Relaxed surfaces of InCa3Te4 (Pm-3m)

Miller indices refer to the conventional cell with roughly a = 6.3 Å. A slab's termination, or an adsorbate's site, needn't be the most stable one. Unless it was free, the lattice is the bulk crystal's, which may come from another functional.

A (100) slab (6 Ca, 2 In and 8 Te atoms), relaxed in r2SCAN with the first 8 atoms held:
16
Lattice="6.3598 0 0 0 6.3598 0 0 0 24.5597" pbc="T T F"
In 0 0 10.69
Te 3.18 0 10.69
Te 0 3.18 10.69
Ca 3.18 3.18 10.69
Te 0 0 13.87
Ca 3.18 0 13.87
Ca 0 3.18 13.87
Te 3.18 3.18 13.87
Te 0 0 7.425
Te 3.18 3.18 7.434
Ca 3.18 0 7.598
Ca 0 3.18 7.598
In 0 0 16.848
Ca 3.18 3.18 16.984
Te 3.18 0 17.129
Te 0 3.18 17.129

A (310) slab (18 Ca, 6 In and 24 Te atoms), relaxed in r2SCAN with the first 20 atoms held:
48
Lattice="6.3598 0 0 0 20.1114 0 0 0 29.098" pbc="T T F"
Te 0 5.028 12.538
Ca 3.18 5.028 12.538
Te 0 15.084 12.538
Ca 3.18 15.084 12.538
In 0 2.011 13.543
Te 3.18 2.011 13.543
Ca 0 12.067 13.543
Te 3.18 12.067 13.543
Te 0 9.05 14.549
Ca 3.18 9.05 14.549
Te 0 19.106 14.549
Ca 3.18 19.106 14.549
Ca 0 6.033 15.555
Te 3.18 6.033 15.555
In 0 16.089 15.555
Te 3.18 16.089 15.555
Te 0 3.017 16.56
Ca 3.18 3.017 16.56
Te 0 13.072 16.56
Ca 3.18 13.072 16.56
Te 3.18 19.895 7.467
In 0 19.7 7.905
Te 0 16.759 8.486
Ca 3.18 16.976 8.586
Te 3.18 13.944 9.489
In 0 13.937 9.807
Ca 3.18 0.771 10.427
Te 0 1.027 10.501
Te 0 10.928 10.457
Ca 3.18 11.014 10.613
Te 3.18 7.979 11.47
Ca 0 18.074 11.475
Te 3.18 18.034 11.565
In 0 8.06 11.772
Te 3.18 10.126 17.546
Ca 0 20.1 17.465
Te 3.18 0.061 17.638
In 0 10.121 17.746
Ca 3.18 17.112 18.474
Te 0 7.046 18.574
Ca 3.18 7.27 18.605
Te 0 17.203 18.682
Ca 0 14.179 19.443
Te 3.18 14.168 19.626
Ca 3.18 11.132 20.5
Te 0 11.297 20.737
Ca 0 8.325 21.329
Te 3.18 8.17 21.603

A (110) slab (9 Ca, 3 In and 12 Te atoms), relaxed in r2SCAN:
24
Lattice="6.3598 0 0 0 8.9941 0 0 0 28.5111" pbc="T T F"
Te 0 6.74 7.462
Ca 3.18 6.711 7.806
Te 3.18 0.011 9.741
Te 3.18 4.415 9.735
In 0 4.822 9.802
Ca 0 8.849 9.81
Te 0 2.209 11.952
Ca 3.18 2.206 11.976
Ca 3.18 6.708 11.992
Te 0 6.762 12.106
In 0 0.216 14.256
Ca 0 4.416 14.256
Te 3.18 4.445 14.256
Te 3.18 8.969 14.256
Te 0 6.762 16.405
Ca 3.18 2.206 16.535
Ca 3.18 6.708 16.519
Te 0 2.209 16.559
In 0 4.822 18.709
Ca 0 8.849 18.701
Te 3.18 0.011 18.77
Te 3.18 4.415 18.776
Ca 3.18 6.711 20.706
Te 0 6.74 21.049

A (320) slab (18 Ca, 6 In and 24 Te atoms), relaxed in r2SCAN with the first 24 atoms held:
48
Lattice="6.3598 0 0 0 22.9305 0 0 0 28.2491" pbc="T T F"
Te 0 9.701 11.92
Ca 3.18 9.701 11.92
In 0 21.167 11.92
Te 3.18 21.167 11.92
Ca 0 2.646 12.802
Te 3.18 2.646 12.802
Te 0 14.111 12.802
Ca 3.18 14.111 12.802
In 0 7.056 13.684
Te 3.18 7.056 13.684
Te 0 18.521 13.684
Ca 3.18 18.521 13.684
Te 0 0 14.566
Ca 3.18 0 14.566
Ca 0 11.465 14.566
Te 3.18 11.465 14.566
Te 0 4.41 15.447
Ca 3.18 4.41 15.447
In 0 15.875 15.447
Te 3.18 15.875 15.447
Te 0 8.819 16.329
Ca 3.18 8.819 16.329
Ca 0 20.285 16.329
Te 3.18 20.285 16.329
Te 3.18 21.973 7.51
Ca 0 21.868 7.851
Te 0 19.164 9.171
Te 3.18 7.99 9.275
Ca 3.18 19.401 9.347
Ca 0 7.85 9.546
Ca 3.18 0.711 10.151
Te 0 0.896 10.174
Te 0 5.213 10.981
Te 3.18 16.67 10.991
Ca 3.18 5.418 11.099
Ca 0 16.771 11.15
In 0 1.758 16.93
Te 3.18 1.865 17.229
Ca 3.18 13.125 17.169
Te 0 13.402 17.207
Te 0 17.594 18.107
Ca 3.18 17.828 18.153
In 0 10.732 18.579
Te 3.18 10.579 18.943
Ca 3.18 22.102 18.897
Te 0 22.359 18.915
In 0 19.657 20.257
Te 3.18 19.582 20.734

A (210) slab (12 Ca, 4 In and 16 Te atoms), relaxed in r2SCAN with the first 16 atoms held:
32
Lattice="6.3598 0 0 0 14.2209 0 0 0 24.9746" pbc="T T F"
Te 0 5.688 10.354
Ca 3.18 5.688 10.354
Ca 0 12.799 10.354
Te 3.18 12.799 10.354
In 0 2.844 11.776
Te 3.18 2.844 11.776
Te 0 9.955 11.776
Ca 3.18 9.955 11.776
Te 0 0 13.198
Ca 3.18 0 13.198
Ca 0 7.11 13.198
Te 3.18 7.11 13.198
Te 0 4.266 14.62
Ca 3.18 4.266 14.62
In 0 11.377 14.62
Te 3.18 11.377 14.62
Te 3.18 4.211 7.462
Te 0 11.279 7.475
Ca 0 4.112 7.743
Ca 3.18 11.169 7.759
Te 0 1.32 8.898
Te 3.18 8.449 8.924
Ca 3.18 1.557 9.011
In 0 8.761 9.07
Ca 0 1.349 15.983
Te 3.18 1.49 16.044
Ca 3.18 8.406 15.975
Te 0 8.674 16.026
In 0 5.91 17.172
Ca 3.18 12.976 17.225
Te 0 12.795 17.432
Te 3.18 5.751 17.523
